Relaxed structures from a DFT study of Zr on Ge's site at the I3 (T2) stacking fault on (0001) in Ge (P63/mmc)

They can include metastable forms, forms that only their symmetry keeps from distorting, and reference structures, such as a clean host or a free molecule. Many lattices were held, and may come from another functional. Learned potentials proposed many of the starting structures, and made any amorphous part.

A periodic cell with the fault and a point defect at one site (191 Ge and 1 Zr atoms), relaxed in r2SCAN:
192
Lattice="11.9986 -6.9274 0 0 13.8548 0 0 0 26.3789" pbc="T T T"
Ge 6.002 -3.462 0.019
Ge 10.003 -3.464 0.026
Ge 0.002 0 0.02
Ge 4.005 0.001 0.022
Ge 8.004 0.001 0.025
Ge 2.004 3.466 0.022
Ge 6.005 3.466 0.026
Ge 10.002 3.466 0.028
Ge 0.004 6.928 0.019
Ge 4.004 6.93 0.025
Ge 8.003 6.927 0.028
Ge 2.003 10.394 0.026
Ge 6.011 -3.457 2.486
Ge 10.013 -3.463 2.495
Ge 0.012 0.006 2.49
Ge 4.013 0.004 2.492
Ge 8.014 0.006 2.496
Ge 2.011 3.472 2.492
Ge 6.012 3.47 2.496
Ge 10.012 3.475 2.497
Ge 0.012 6.933 2.486
Ge 4.013 6.936 2.496
Ge 8.016 6.931 2.497
Ge 2.009 10.401 2.495
Ge 10.016 -5.77 3.333
Ge 4.012 -2.306 3.321
Ge 8.011 -2.309 3.315
Ge 2.011 1.16 3.315
Ge 6.011 1.159 3.324
Ge 10.017 1.165 3.316
Ge 0.01 4.626 3.321
Ge 4.01 4.625 3.323
Ge 8.01 4.624 3.33
Ge 2.007 8.091 3.315
Ge 6.018 8.091 3.316
Ge 0.012 11.558 3.333
Ge 10.029 -5.77 5.808
Ge 4.014 -2.303 5.791
Ge 8.019 -2.313 5.781
Ge 2.019 1.165 5.782
Ge 6.021 1.158 5.795
Ge 10.031 1.171 5.782
Ge 0.013 4.627 5.791
Ge 4.014 4.634 5.794
Ge 8.017 4.628 5.801
Ge 2.007 8.1 5.781
Ge 6.03 8.1 5.782
Ge 0.018 11.57 5.808
Ge 6.017 -3.451 6.626
Ge 10.018 -3.459 6.626
Ge 4.014 0.007 6.613
Ge 8.041 -0.002 6.584
Ge 2.013 3.471 6.613
Ge 6.016 3.473 6.623
Ge 10.021 3.478 6.631
Ge 0.021 6.936 6.626
Ge 8.023 6.938 6.631
Ge 4.019 6.963 6.584
Ge 2.014 10.404 6.626
Ge 0.039 0.022 6.66
Ge 8.068 -0.014 9.041
Ge 4.022 6.993 9.041
Ge 6.019 -3.451 9.103
Ge 10.024 -3.462 9.1
Ge 0.078 0.045 9.148
Ge 4.002 0.008 9.082
Ge 2.008 3.462 9.082
Ge 6.014 3.472 9.098
Ge 10.027 3.487 9.107
Ge 0.022 6.938 9.103
Ge 8.034 6.939 9.107
Ge 2.015 10.412 9.1
Ge 6.057 1.116 9.809
Ge 3.995 4.687 9.809
Ge 10.041 -5.767 9.941
Ge 4.017 -2.298 9.93
Ge 8.025 -2.308 9.92
Ge 10.021 1.173 9.923
Ge 0.018 4.627 9.93
Ge 8.012 4.625 9.92
Ge 2.014 8.104 9.92
Ge 6.027 8.091 9.922
Ge 0.027 11.579 9.941
Ge 2.079 1.201 10.045
Ge 6.023 0.913 12.215
Ge 3.803 4.76 12.215
Ge 10.098 -5.773 12.394
Ge 8.045 -2.377 12.374
Ge 11.988 -2.316 12.387
Ge 9.997 1.169 12.38
Ge 7.997 4.616 12.373
Ge 6.012 8.071 12.38
Ge 1.965 8.155 12.374
Ge 3.988 11.54 12.388
Ge 0.05 11.631 12.394
Ge 2.404 1.389 12.528
Ge 6.045 -1.287 13.212
Ge 9.995 -1.155 13.212
Ge 2.063 -1.011 13.205
Ge 0.156 2.292 13.205
Ge 7.941 2.281 13.179
Ge 11.984 2.388 13.212
Ge 5.948 5.736 13.179
Ge 10.011 5.779 13.21
Ge 1.909 5.878 13.212
Ge 3.998 9.234 13.212
Ge 8.061 9.183 13.212
Zr 4.744 2.738 13.484
Ge 11.972 -4.622 15.682
Ge 5.991 -1.165 15.688
Ge 9.983 -1.174 15.689
Ge 7.954 2.294 15.675
Ge 11.969 2.3 15.688
Ge 5.965 5.74 15.675
Ge 1.987 5.77 15.687
Ge 9.988 5.766 15.684
Ge 3.975 9.232 15.689
Ge 7.976 9.215 15.687
Ge 1.984 12.679 15.682
Ge 3.829 2.21 15.855
Ge 7.984 -2.327 16.518
Ge 11.989 -2.317 16.518
Ge 5.952 1.142 16.544
Ge 9.967 1.138 16.506
Ge 3.965 4.584 16.544
Ge 7.984 4.609 16.5
Ge 11.983 4.604 16.517
Ge 1.978 8.077 16.518
Ge 5.968 8.062 16.506
Ge 9.978 8.075 16.516
Ge 3.988 11.541 16.518
Ge 1.868 1.078 16.636
Ge 7.99 -2.321 18.971
Ge 11.987 -2.313 18.971
Ge 5.996 1.141 18.995
Ge 9.981 1.146 18.964
Ge 3.986 4.621 18.995
Ge 7.984 4.609 18.959
Ge 11.984 4.611 18.972
Ge 1.985 8.079 18.971
Ge 5.983 8.07 18.964
Ge 9.986 8.072 18.972
Ge 3.991 11.537 18.972
Ge 1.953 1.127 19.056
Ge 9.99 -3.473 19.797
Ge 3.989 -0.012 19.811
Ge 7.995 -0.015 19.809
Ge 11.986 -0.003 19.795
Ge 1.985 3.46 19.811
Ge 5.99 3.458 19.801
Ge 9.985 3.455 19.791
Ge 3.985 6.931 19.809
Ge 7.985 6.919 19.791
Ge 11.957 6.903 19.845
Ge 1.988 10.388 19.797
Ge 5.991 10.381 19.795
Ge 9.996 -3.469 22.271
Ge 3.996 -0.007 22.281
Ge 7.998 -0.009 22.28
Ge 11.992 0 22.271
Ge 1.993 3.463 22.281
Ge 5.995 3.461 22.274
Ge 9.99 3.458 22.267
Ge 3.992 6.93 22.28
Ge 7.99 6.922 22.267
Ge 11.978 6.915 22.304
Ge 1.994 10.39 22.271
Ge 5.996 10.385 22.271
Ge 7.996 -2.317 23.105
Ge 11.991 -2.31 23.104
Ge 1.991 1.149 23.104
Ge 5.996 1.15 23.105
Ge 9.993 1.152 23.104
Ge 3.995 4.617 23.105
Ge 7.994 4.615 23.102
Ge 11.989 4.604 23.111
Ge 1.992 8.082 23.105
Ge 5.995 8.077 23.104
Ge 9.983 8.08 23.111
Ge 3.995 11.538 23.103
Ge 9.996 -5.772 25.577
Ge 4.001 -2.31 25.572
Ge 8.002 -2.31 25.574
Ge 2.002 1.155 25.574
Ge 6.003 1.156 25.575
Ge 10.001 1.157 25.575
Ge 0.001 4.618 25.572
Ge 4.003 4.62 25.575
Ge 8.002 4.619 25.573
Ge 2.002 8.084 25.574
Ge 6.003 8.081 25.574
Ge 0.001 11.542 25.577

A periodic cell with the fault and a point defect at one site (191 Ge and 1 Zr atoms), relaxed in r2SCAN:
192
Lattice="11.9986 -6.9274 0 0 13.8548 0 0 0 26.3789" pbc="T T T"
Ge 6.007 -3.461 0.02
Ge 10.005 -3.459 0.01
Ge 0.008 0.004 0.011
Ge 8.009 0.005 0.02
Ge 6.007 3.468 0.023
Ge 10.001 3.468 0.013
Ge 0.006 6.932 0.019
Ge 4.009 6.933 0.02
Ge 8.004 6.927 0.013
Ge 2.007 10.394 0.01
Ge 6.013 -3.456 2.492
Ge 10.007 -3.449 2.48
Ge 0.018 0.01 2.481
Ge 4.035 -0.003 2.455
Ge 8.016 0.013 2.493
Ge 2.015 3.496 2.455
Ge 6.014 3.472 2.496
Ge 10.006 3.472 2.483
Ge 0.013 6.935 2.492
Ge 4.019 6.936 2.493
Ge 8.009 6.929 2.483
Ge 2.017 10.391 2.48
Ge 2.045 1.181 3.231
Ge 10.005 -5.761 3.295
Ge 4.009 -2.303 3.316
Ge 8.01 -2.296 3.32
Ge 6.013 1.161 3.32
Ge 10.015 1.167 3.327
Ge 0.009 4.623 3.316
Ge 4.012 4.627 3.321
Ge 8.013 4.626 3.332
Ge 2.017 8.085 3.32
Ge 6.019 8.089 3.327
Ge 0.014 11.544 3.295
Ge 2.142 1.237 5.668
Ge 10.057 -5.761 5.767
Ge 4.014 -2.3 5.789
Ge 8.02 -2.289 5.792
Ge 6.026 1.16 5.794
Ge 10.034 1.179 5.803
Ge 0.016 4.626 5.789
Ge 4.018 4.639 5.794
Ge 8.018 4.629 5.81
Ge 2.028 8.09 5.792
Ge 6.039 8.1 5.804
Ge 0.04 11.59 5.767
Ge 0.188 0.108 6.472
Ge 10.012 -3.453 6.624
Ge 6.02 -3.443 6.622
Ge 4.032 0.004 6.63
Ge 8.029 0.024 6.628
Ge 2.02 3.489 6.63
Ge 6.012 3.471 6.625
Ge 10.039 3.502 6.638
Ge 0.029 6.935 6.622
Ge 4.035 6.941 6.628
Ge 8.053 6.943 6.638
Ge 2.015 10.397 6.624
Zr 11.245 6.491 8.823
Ge 6.003 -3.465 9.097
Ge 9.953 -3.332 9.097
Ge 3.841 0.017 9.104
Ge 7.937 0.051 9.1
Ge 1.935 3.318 9.104
Ge 5.987 3.457 9.098
Ge 10.051 3.499 9.132
Ge 4.013 6.848 9.1
Ge 0.001 6.931 9.097
Ge 8.055 6.955 9.132
Ge 2.091 10.285 9.097
Ge 1.588 0.917 9.778
Ge 4.01 -2.303 9.921
Ge 7.953 -2.244 9.936
Ge 5.898 1.154 9.914
Ge 9.985 1.163 9.931
Ge 3.949 4.531 9.914
Ge 0.011 4.624 9.921
Ge 8 4.619 9.936
Ge 2.034 8.009 9.936
Ge 6 8.066 9.931
Ge 9.974 -5.532 10.093
Ge 0.197 11.404 10.093
Ge 1.919 1.108 12.261
Ge 7.973 -2.312 12.389
Ge 11.981 -2.32 12.378
Ge 5.957 1.148 12.368
Ge 9.971 1.145 12.388
Ge 3.973 4.584 12.368
Ge 7.985 4.611 12.389
Ge 1.984 8.062 12.39
Ge 5.977 8.063 12.388
Ge 3.981 11.536 12.378
Ge 9.941 -5.735 12.499
Ge 0.004 11.477 12.499
Ge 11.996 -4.626 13.226
Ge 5.974 -1.157 13.208
Ge 9.979 -1.168 13.207
Ge 3.921 2.264 13.161
Ge 7.963 2.297 13.203
Ge 5.97 5.748 13.203
Ge 1.985 5.752 13.208
Ge 9.984 5.764 13.21
Ge 3.977 9.226 13.207
Ge 1.992 12.702 13.226
Ge 11.975 2.244 13.27
Ge 7.931 9.249 13.27
Ge 11.986 -4.625 15.699
Ge 5.981 -1.16 15.685
Ge 9.981 -1.167 15.687
Ge 3.962 2.288 15.652
Ge 7.976 2.298 15.682
Ge 11.98 2.274 15.731
Ge 1.986 5.76 15.685
Ge 5.978 5.758 15.682
Ge 9.982 5.764 15.689
Ge 3.98 9.228 15.688
Ge 7.959 9.238 15.731
Ge 1.987 12.693 15.699
Ge 7.979 -2.305 16.528
Ge 11.985 -2.315 16.517
Ge 1.981 1.144 16.526
Ge 9.968 1.137 16.527
Ge 5.97 1.151 16.5
Ge 3.981 4.595 16.5
Ge 7.982 4.609 16.509
Ge 11.984 4.604 16.513
Ge 1.993 8.063 16.528
Ge 5.968 8.064 16.527
Ge 9.979 8.078 16.513
Ge 3.988 11.537 16.517
Ge 7.985 -2.309 18.975
Ge 11.986 -2.314 18.968
Ge 1.987 1.147 18.974
Ge 5.98 1.15 18.956
Ge 9.977 1.145 18.974
Ge 3.986 4.605 18.956
Ge 7.985 4.611 18.962
Ge 11.986 4.61 18.965
Ge 1.993 8.07 18.975
Ge 5.98 8.069 18.975
Ge 9.985 8.075 18.965
Ge 3.989 11.537 18.968
Ge 9.987 -3.469 19.791
Ge 3.989 -0.007 19.793
Ge 7.979 -0.002 19.798
Ge 11.986 -0.004 19.792
Ge 1.988 3.458 19.793
Ge 5.987 3.457 19.786
Ge 9.986 3.458 19.79
Ge 3.987 6.911 19.798
Ge 7.987 6.92 19.79
Ge 11.986 6.92 19.792
Ge 1.989 10.384 19.791
Ge 5.989 10.382 19.792
Ge 9.994 -3.465 22.263
Ge 3.999 -0.002 22.266
Ge 7.993 0 22.268
Ge 11.995 0.001 22.263
Ge 1.998 3.464 22.266
Ge 5.996 3.462 22.259
Ge 9.995 3.462 22.263
Ge 3.997 6.923 22.268
Ge 7.996 6.925 22.263
Ge 11.995 6.926 22.265
Ge 1.996 10.388 22.263
Ge 5.998 10.387 22.264
Ge 7.995 -2.31 23.096
Ge 11.993 -2.308 23.089
Ge 1.997 1.153 23.092
Ge 5.997 1.156 23.095
Ge 9.995 1.154 23.095
Ge 4 4.616 23.095
Ge 7.995 4.616 23.091
Ge 11.995 4.616 23.093
Ge 1.997 8.079 23.096
Ge 5.996 8.079 23.095
Ge 9.995 8.08 23.094
Ge 3.998 11.54 23.089
Ge 10.002 -5.771 25.564
Ge 4.007 -2.313 25.556
Ge 8.002 -2.305 25.567
Ge 2.008 1.159 25.563
Ge 6.011 1.161 25.562
Ge 10.005 1.158 25.566
Ge 0 4.626 25.556
Ge 4.011 4.625 25.562
Ge 8.001 4.619 25.561
Ge 2.005 8.083 25.566
Ge 6.005 8.085 25.566
Ge 0.003 11.548 25.564
Ge 4.017 -0.002 26.373
Ge 2.006 3.48 26.373

A periodic cell with the fault and a point defect at one site (191 Ge and 1 Zr atoms), relaxed in r2SCAN:
192
Lattice="11.9986 -6.9274 0 0 13.8548 0 0 0 26.3789" pbc="T T T"
Ge 11.997 -6.926 0.019
Ge 5.997 -3.461 0.019
Ge 9.999 -3.462 0.019
Ge 3.998 0.002 0.021
Ge 7.998 0.001 0.019
Ge 1.999 3.465 0.02
Ge 5.998 3.465 0.02
Ge 9.996 3.466 0.019
Ge -0.001 6.928 0.02
Ge 3.999 6.929 0.019
Ge 7.998 6.928 0.019
Ge 2 10.394 0.019
Ge 11.997 -6.926 2.49
Ge 5.996 -3.461 2.487
Ge 9.999 -3.462 2.486
Ge 3.998 0.002 2.491
Ge 7.998 0.001 2.49
Ge 1.999 3.465 2.49
Ge 5.998 3.465 2.491
Ge 9.996 3.466 2.486
Ge -0.001 6.927 2.487
Ge 3.999 6.929 2.49
Ge 7.998 6.927 2.486
Ge 1.999 10.393 2.486
Ge 9.994 -5.771 3.313
Ge 3.997 -2.308 3.32
Ge 7.997 -2.311 3.313
Ge 11.996 -2.309 3.319
Ge 1.997 1.155 3.321
Ge 5.997 1.155 3.321
Ge 9.999 1.157 3.313
Ge 3.997 4.619 3.321
Ge 7.997 4.619 3.319
Ge 11.996 4.616 3.313
Ge 1.995 8.084 3.313
Ge 6 8.085 3.313
Ge 3.997 -2.308 5.789
Ge 7.999 -2.316 5.78
Ge 11.997 -2.309 5.789
Ge 1.995 1.154 5.792
Ge 6 1.153 5.792
Ge 10.004 1.156 5.78
Ge 3.998 4.622 5.792
Ge 7.996 4.619 5.789
Ge 11.994 4.612 5.78
Ge 1.992 8.088 5.78
Ge 6.002 8.088 5.78
Ge 9.989 8.084 5.78
Ge 5.999 -3.46 6.619
Ge 9.999 -3.465 6.619
Ge 3.998 0 6.622
Ge 8.011 -0.007 6.597
Ge 1.998 3.465 6.622
Ge 5.999 3.465 6.622
Ge 9.996 3.462 6.619
Ge 0.001 6.928 6.619
Ge 3.998 6.944 6.597
Ge 7.995 6.928 6.619
Ge 11.984 6.921 6.596
Ge 1.997 10.395 6.619
Ge 5.999 -3.461 9.094
Ge 9.997 -3.465 9.094
Ge 3.997 -0.002 9.095
Ge 8.02 -0.013 9.06
Ge 1.995 3.466 9.095
Ge 6 3.466 9.095
Ge 9.995 3.462 9.094
Ge 0 6.929 9.093
Ge 7.994 6.929 9.094
Ge 11.972 6.914 9.059
Ge 3.997 6.956 9.06
Ge 1.996 10.394 9.094
Ge 7.999 -2.311 9.921
Ge 11.994 -2.308 9.924
Ge 1.964 1.136 9.879
Ge 6.027 1.137 9.881
Ge 9.999 1.153 9.921
Ge 7.997 4.62 9.924
Ge 11.992 4.617 9.921
Ge 3.997 4.656 9.88
Ge 1.996 8.086 9.921
Ge 5.996 8.086 9.922
Ge 9.993 8.081 9.921
Ge 3.996 11.544 9.924
Ge 1.872 1.083 12.314
Ge 6.116 1.087 12.316
Ge 3.998 4.76 12.315
Ge 3.998 -2.305 12.379
Ge 8.018 -2.329 12.375
Ge 10.023 1.146 12.376
Ge 0.001 4.618 12.379
Ge 7.995 4.618 12.379
Ge 11.974 4.598 12.375
Ge 1.989 8.113 12.375
Ge 6.003 8.112 12.376
Ge 9.967 8.074 12.375
Ge 7.996 -4.617 13.214
Ge 11.953 -4.625 13.207
Ge 6.025 -1.186 13.207
Ge 10.001 -1.157 13.208
Zr 3.992 2.31 13.248
Ge 8.037 2.303 13.207
Ge 11.995 2.309 13.214
Ge 1.983 5.815 13.206
Ge 6.012 5.814 13.207
Ge 9.993 5.771 13.209
Ge 3.996 9.243 13.208
Ge 1.969 12.667 13.207
Ge 7.998 -4.616 15.689
Ge 11.995 -4.622 15.687
Ge 6.002 -1.152 15.688
Ge 9.998 -1.154 15.685
Ge 7.999 2.305 15.688
Ge 11.997 2.311 15.689
Ge 2.001 5.778 15.687
Ge 5.994 5.779 15.688
Ge 9.995 5.773 15.685
Ge 3.998 9.24 15.685
Ge 1.992 12.703 15.688
Ge 3.998 2.311 15.855
Ge 3.998 -2.306 16.509
Ge 8 -2.306 16.516
Ge 9.999 1.154 16.516
Ge 0 4.619 16.509
Ge 7.996 4.619 16.509
Ge 11.995 4.62 16.516
Ge 2 8.086 16.516
Ge 5.997 8.087 16.516
Ge 9.996 8.081 16.516
Ge 1.973 1.142 16.564
Ge 6.024 1.142 16.564
Ge 3.998 4.65 16.564
Ge 3.997 -2.307 18.965
Ge 8 -2.309 18.97
Ge 1.976 1.143 19.006
Ge 6.018 1.143 19.006
Ge 9.999 1.153 18.97
Ge -0.001 4.618 18.964
Ge 3.997 4.644 19.006
Ge 7.994 4.618 18.965
Ge 11.992 4.619 18.97
Ge 1.998 8.087 18.97
Ge 5.995 8.087 18.97
Ge 9.994 8.08 18.97
Ge 5.999 -3.459 19.794
Ge 9.999 -3.465 19.793
Ge 3.998 0 19.8
Ge 8.014 -0.008 19.819
Ge 1.997 3.466 19.8
Ge 5.998 3.465 19.8
Ge 9.995 3.463 19.793
Ge 0.001 6.928 19.794
Ge 3.998 6.949 19.819
Ge 7.994 6.928 19.793
Ge 11.98 6.919 19.818
Ge 1.997 10.396 19.794
Ge 5.999 -3.46 22.268
Ge 10 -3.463 22.268
Ge 3.999 0 22.272
Ge 8.006 -0.003 22.285
Ge 1.997 3.466 22.272
Ge 6 3.466 22.272
Ge 9.996 3.464 22.267
Ge 0.001 6.929 22.268
Ge 3.998 6.939 22.285
Ge 7.996 6.929 22.268
Ge 11.99 6.925 22.284
Ge 1.998 10.395 22.268
Ge 3.998 -2.309 23.1
Ge 7.999 -2.313 23.103
Ge 11.996 -2.308 23.1
Ge 1.996 1.155 23.1
Ge 5.999 1.154 23.1
Ge 10.002 1.156 23.103
Ge 3.998 4.622 23.1
Ge 7.998 4.62 23.099
Ge 11.994 4.615 23.103
Ge 1.995 8.087 23.104
Ge 6 8.087 23.104
Ge 9.992 8.084 23.103
Ge 9.995 -5.771 25.571
Ge 3.997 -2.308 25.568
Ge 7.997 -2.31 25.571
Ge 11.997 -2.308 25.568
Ge 1.998 1.156 25.57
Ge 5.997 1.156 25.57
Ge 9.998 1.156 25.571
Ge 3.997 4.619 25.57
Ge 7.997 4.619 25.568
Ge 11.996 4.618 25.571
Ge 1.996 8.084 25.572
Ge 5.999 8.084 25.572

A periodic cell with the fault and a point defect at one site (191 Ge and 1 Zr atoms), relaxed in r2SCAN:
192
Lattice="11.9986 -6.9274 0 0 13.8548 0 0 0 26.3789" pbc="T T T"
Ge 5.996 -3.461 0.022
Ge 10.003 -3.466 0.026
Ge 0.002 0.001 0.023
Ge 3.999 0.001 0.023
Ge 7.996 0.002 0.022
Ge 2.001 3.462 0.023
Ge 5.996 3.461 0.026
Ge 10.003 3.467 0.022
Ge 0.001 6.922 0.022
Ge 4 6.923 0.022
Ge 8.004 6.929 0.022
Ge 2 10.395 0.026
Ge 5.994 -3.458 2.497
Ge 10.007 -3.469 2.503
Ge 0.005 0.002 2.496
Ge 3.996 0.002 2.496
Ge 7.993 0.003 2.496
Ge 2 3.459 2.497
Ge 5.991 3.459 2.503
Ge 10.005 3.468 2.496
Ge 0.002 6.919 2.497
Ge 3.999 6.92 2.496
Ge 8.006 6.93 2.496
Ge 2 10.4 2.503
Ge 10.008 -5.778 3.343
Ge 3.997 -2.299 3.343
Ge 8.001 -2.311 3.318
Ge 5.989 1.149 3.343
Ge 2 1.154 3.336
Ge 9.999 1.154 3.315
Ge 0.008 4.611 3.344
Ge 3.99 4.612 3.344
Ge 7.995 4.616 3.318
Ge 1.999 8.085 3.318
Ge 5.999 8.082 3.315
Ge 0 11.556 3.343
Ge 10.02 -5.781 5.824
Ge 3.995 -2.288 5.824
Ge 8.001 -2.311 5.787
Ge 5.978 1.146 5.824
Ge 2 1.154 5.81
Ge 9.999 1.154 5.783
Ge 0.017 4.603 5.824
Ge 3.982 4.603 5.824
Ge 7.996 4.616 5.787
Ge 2 8.084 5.787
Ge 5.999 8.082 5.783
Ge 0.004 11.567 5.824
Ge 6 -3.463 6.613
Ge 9.998 -3.463 6.629
Ge 8 -0.001 6.613
Ge 6.002 3.465 6.628
Ge 9.999 3.465 6.613
Ge 0.002 6.927 6.613
Ge 4 6.928 6.613
Ge 8 6.927 6.613
Ge 2 10.389 6.629
Ge 0.027 0.015 6.709
Ge 3.975 0.015 6.709
Ge 2.001 3.434 6.709
Ge 6.006 -3.464 9.082
Ge 10.003 -3.466 9.103
Ge 8.003 -0.005 9.081
Ge 5.998 3.462 9.102
Ge 9.995 3.463 9.082
Ge 0.003 6.932 9.082
Ge 3.997 6.932 9.081
Ge 7.997 6.923 9.081
Ge 2.001 10.394 9.102
Ge 0.099 0.057 9.216
Ge 3.903 0.056 9.216
Ge 2.001 3.35 9.216
Ge 4.012 -2.302 9.899
Ge 8.001 -2.311 9.914
Ge 5.999 1.14 9.899
Ge 9.999 1.154 9.909
Ge 0.013 4.624 9.9
Ge 3.987 4.624 9.899
Ge 7.998 4.617 9.913
Ge 11.987 4.626 9.9
Ge 2 8.084 9.914
Ge 5.999 8.081 9.909
Ge 10 8.067 9.9
Ge 2 1.154 10.452
Ge 11.95 -2.205 12.342
Ge 6.114 1.145 12.341
Ge 11.934 4.525 12.342
Ge 4.049 4.722 12.341
Ge 9.886 8.071 12.342
Ge 4.065 11.45 12.341
Ge 7.994 -2.305 12.366
Ge 10 1.155 12.36
Ge 8.004 4.62 12.364
Ge 2.001 8.075 12.366
Ge 6.001 8.082 12.36
Ge 11.79 -4.498 13.086
Ge 4.212 2.431 13.087
Ge 2 12.458 13.086
Ge 5.997 -1.154 13.196
Ge 9.956 -1.116 13.209
Ge 8.054 2.327 13.209
Ge 11.989 2.253 13.209
Ge 1.999 5.77 13.196
Ge 6.043 5.81 13.209
Ge 9.999 5.772 13.195
Ge 4.013 9.179 13.209
Ge 7.946 9.255 13.209
Zr 2.002 1.155 13.456
Ge 11.933 -4.58 15.594
Ge 4.065 2.346 15.594
Ge 2 12.623 15.594
Ge 6.011 -1.161 15.668
Ge 9.997 -1.15 15.679
Ge 8.005 2.309 15.679
Ge 11.995 2.304 15.679
Ge 2.001 5.785 15.668
Ge 6.002 5.777 15.679
Ge 9.989 5.767 15.668
Ge 4.003 9.232 15.679
Ge 7.993 9.235 15.679
Ge 2 1.154 16.416
Ge 4.013 -2.307 16.497
Ge 8.006 -2.312 16.51
Ge 6.005 1.144 16.497
Ge 9.999 1.154 16.518
Ge 0.01 4.628 16.497
Ge 3.993 4.627 16.497
Ge 7.996 4.616 16.511
Ge 11.988 4.621 16.497
Ge 2.001 8.088 16.51
Ge 6 8.082 16.517
Ge 9.996 8.071 16.497
Ge 2 1.154 18.912
Ge 9.996 -5.772 18.951
Ge 7.997 -2.309 18.961
Ge 11.996 -2.308 18.951
Ge 6.002 1.156 18.951
Ge 9.999 1.154 18.967
Ge 4.003 4.619 18.951
Ge 8 4.618 18.962
Ge 2 8.079 18.961
Ge 5.999 8.081 18.967
Ge 0 11.542 18.951
Ge 3.999 11.541 18.951
Ge 6 -3.463 19.79
Ge 9.999 -3.464 19.783
Ge 0.001 0 19.764
Ge 4 0 19.763
Ge 7.999 0 19.79
Ge 2.001 3.463 19.763
Ge 6 3.464 19.784
Ge 10 3.464 19.791
Ge 0.001 6.927 19.79
Ge 4 6.927 19.79
Ge 8 6.927 19.79
Ge 2 10.39 19.783
Ge 0.008 0.004 22.248
Ge 3.995 0.004 22.248
Ge 2.001 3.457 22.248
Ge 5.999 -3.463 22.265
Ge 10 -3.463 22.259
Ge 7.999 0 22.265
Ge 6.001 3.464 22.26
Ge 10.002 3.465 22.265
Ge 0.002 6.926 22.265
Ge 4 6.926 22.265
Ge 8.002 6.928 22.265
Ge 2.001 10.39 22.259
Ge 10.004 -5.773 23.09
Ge 3.997 -2.305 23.089
Ge 8 -2.31 23.098
Ge 2 1.154 23.092
Ge 5.995 1.154 23.09
Ge 9.999 1.154 23.098
Ge 0.003 4.613 23.09
Ge 3.998 4.614 23.09
Ge 7.999 4.618 23.099
Ge 2 8.082 23.098
Ge 6 8.081 23.098
Ge 0.003 11.549 23.09
Ge 10.003 -5.774 25.565
Ge 3.997 -2.306 25.565
Ge 8 -2.311 25.573
Ge 2 1.154 25.567
Ge 5.995 1.154 25.565
Ge 9.999 1.154 25.573
Ge 0.002 4.614 25.565
Ge 3.997 4.614 25.565
Ge 7.997 4.617 25.573
Ge 1.999 8.083 25.573
Ge 5.999 8.081 25.572
Ge 0.002 11.549 25.565
